Relaxed structures: MgCl2 on PtO2

In the stack, the two sheets are strained by up to about 3% to share a cell.

The stack (Cl6Mg3O8Pt4), relaxed in r2SCAN+rVV10:
21
Lattice="6.2524 0 0 -3.1262 5.4148 0 0 0 21.6866" pbc="T T F"
O 0.001 1.805 7.007
O 3.127 1.805 7.007
O -1.562 4.513 7.007
O 1.564 4.511 7.007
Pt 0.001 -0.001 7.95
Pt 3.128 -0.001 7.95
Pt -1.562 2.708 7.95
Pt 1.564 2.707 7.952
O 1.565 0.899 8.892
O 4.691 0.906 8.889
O 0.002 3.61 8.896
O 3.125 3.609 8.894
Cl 4.472 0.163 11.938
Cl 1.352 1.983 11.931
Cl -1.77 3.778 11.927
Mg 0.308 0.169 13.29
Mg 3.433 1.979 13.318
Mg 0.306 3.78 13.322
Cl 2.39 0.172 14.688
Cl -0.731 1.971 14.687
Cl 2.397 3.783 14.689
